Relaxed surfaces of LuNb4Se8 (P63/mmc)

Miller indices refer to the conventional cell with roughly a = 7.0 Å, c = 14.0 Å. A slab's termination, or an adsorbate's site, needn't be the most stable one. Unless it was free, the lattice is the bulk crystal's, which may come from another functional.

A (0001) slab (4 Lu, 16 Nb and 32 Se atoms, net moment 0.9 μB), relaxed in r2SCAN:
52
Lattice="7.0096 0 0 0 12.1409 0 0 0 29.1355" pbc="T T F"
Lu 0 12.107 7.972
Se 3.505 10.111 9.347
Se 1.818 1.076 9.421
Se 5.191 1.076 9.421
Se 0 4.07 9.406
Se 0 9.997 9.436
Se 3.505 4.092 9.458
Se 1.757 7.072 9.465
Se 5.253 7.072 9.465
Nb 1.717 3.108 11.1
Nb 5.293 3.108 11.1
Nb 0 6.014 11.102
Nb 3.505 6.085 11.109
Nb 1.875 9.121 11.086
Nb 5.135 9.121 11.086
Nb 3.505 12.046 11.081
Nb 0 12.137 11.08
Se 1.787 1.032 12.714
Se 5.222 1.032 12.714
Se 0 10.065 12.7
Se 3.505 4.028 12.774
Se 0 4.052 12.795
Se 1.724 7.108 12.761
Se 5.285 7.108 12.761
Se 3.505 10.131 12.812
Lu 0 12.12 14.528
Lu 3.505 6.091 14.608
Se 3.505 2.018 16.341
Se 0 8.08 16.324
Se 0 2.042 16.362
Se 1.718 5.038 16.421
Se 5.292 5.038 16.421
Se 3.505 8.147 16.436
Se 1.78 11.103 16.375
Se 5.229 11.103 16.375
Nb 3.505 0.057 18.034
Nb 1.788 2.963 18.035
Nb 5.222 2.963 18.035
Nb 1.63 9.091 18.05
Nb 5.379 9.091 18.05
Nb 0 12.127 18.027
Nb 3.505 6.074 18.056
Nb 0 6.166 18.054
Se 0 1.979 19.677
Se 3.505 2.001 19.729
Se 1.687 4.994 19.715
Se 5.323 4.994 19.715
Se 3.505 8.214 19.7
Se 1.748 11.14 19.67
Se 5.262 11.14 19.67
Se 0 8.1 19.788
Lu 3.505 6.104 21.164

A (0001) slab with H added as an adsorbate (1 H, 4 Lu, 16 Nb and 32 Se atoms, net moment 1.2 μB), relaxed in r2SCAN with the first 27 atoms held:
53
Lattice="7.0096 0 0 0 12.1409 0 0 0 29.1355" pbc="T T F"
Lu 0 12.107 6.722
Se 3.505 10.111 8.097
Se 1.818 1.076 8.171
Se 5.191 1.076 8.171
Se 0 4.07 8.156
Se 3.505 4.092 8.208
Se 1.757 7.072 8.215
Se 5.253 7.072 8.215
Se 0 9.997 8.186
Nb 1.875 9.121 9.836
Nb 5.135 9.121 9.836
Nb 3.505 12.046 9.831
Nb 0 12.137 9.83
Nb 1.717 3.108 9.85
Nb 5.293 3.108 9.85
Nb 0 6.014 9.852
Nb 3.505 6.085 9.859
Se 0 10.065 11.45
Se 1.787 1.032 11.464
Se 5.222 1.032 11.464
Se 3.505 4.028 11.524
Se 0 4.052 11.545
Se 1.724 7.108 11.511
Se 5.285 7.108 11.511
Se 3.505 10.131 11.562
Lu 0 12.12 13.278
Lu 3.505 6.091 13.358
Se 0 2.04 15.125
Se 3.505 2.02 15.074
Se 0 8.089 15.071
Se 1.78 11.105 15.131
Se 5.23 11.105 15.131
Se 1.715 5.042 15.166
Se 5.295 5.042 15.166
Se 3.505 8.148 15.18
Nb 3.505 0.079 16.784
Nb 1.817 2.962 16.784
Nb 5.193 2.962 16.784
Nb 3.505 6.073 16.793
Nb 0 6.186 16.803
Nb 1.631 9.079 16.801
Nb 5.378 9.079 16.801
Nb 0 12.125 16.784
Se 0 2.001 18.412
Se 1.719 5.028 18.447
Se 5.291 5.028 18.446
Se 3.505 8.159 18.442
Se 1.756 11.133 18.414
Se 5.253 11.133 18.414
Se 3.505 2.005 18.491
Se 0 8.107 18.536
Lu 3.505 6.093 20.159
H 3.505 6.089 22.091
